Relaxed crystal structures

Ca3V2O8 (C2/m), relaxed in r2SCAN+rVV10:
{"group": "C2/m", "cell": {"a": 9.64, "b": 5.47, "c": 6.892, "beta": 114.93}, "sites": [["Ca", "2a", 0, 0, 0], ["Ca", "4i", 0.1826, 0, 0.5879], ["V", "4i", 0.3979, 0, 0.21], ["O", "4i", 0.2591, 0, 0.3051], ["O", "4i", 0.3179, 0, 0.9412], ["O", "8j", 0.0055, 0.241, 0.2987]]}

Ca3Nb2O8 (C2/m), relaxed in r2SCAN+rVV10:
{"group": "C2/m", "cell": {"a": 10.187, "b": 5.949, "c": 6.633, "beta": 112.66}, "sites": [["Ca", "2a", 0, 0, 0], ["Ca", "4i", 0.1601, 0, 0.563], ["Nb", "4i", 0.3963, 0, 0.1921], ["O", "4i", 0.2456, 0, 0.2838], ["O", "4i", 0.3324, 0, 0.8958], ["O", "8j", -0.0113, 0.2269, 0.2882]]}

Mg3Nb2O8 (C2/m), relaxed in r2SCAN+rVV10:
{"group": "C2/m", "cell": {"a": 9.647, "b": 6.177, "c": 5.494, "beta": 103.76}, "sites": [["Mg", "2a", 0, 0, 0], ["Mg", "4i", 0.1601, 0, 0.5793], ["Nb", "4i", 0.3769, 0, 0.1569], ["O", "4i", 0.2031, 0, 0.2464], ["O", "4i", 0.3551, 0, 0.8169], ["O", "8j", -0.062, 0.2156, 0.2517]]}

Mg3V2O8 (C2/m), relaxed in r2SCAN+rVV10:
{"group": "C2/m", "cell": {"a": 10.148, "b": 5.675, "c": 5.435, "beta": 101.71}, "sites": [["Mg", "2a", 0, 0, 0], ["Mg", "4i", 0.1567, 0, 0.5865], ["V", "4i", 0.3539, 0, 0.1532], ["O", "4i", 0.2028, 0, 0.2563], ["O", "4i", 0.322, 0, 0.8432], ["O", "8j", -0.061, 0.2387, 0.2464]]}

Mg3Nb2O8 (Cmce), relaxed in r2SCAN+rVV10:
{"group": "Cmce", "cell": {"a": 6.102, "b": 11.82, "c": 8.544}, "sites": [["Mg", "4a", 0, 0, 0], ["Mg", "8e", 0.25, 0.1303, 0.25], ["Nb", "8f", 0, 0.125, 0.6177], ["O", "8f", 0, 0.0014, 0.2425], ["O", "8f", 0, 0.2434, 0.2342], ["O", "16g", 0.2431, 0.1168, 0.4919]]}
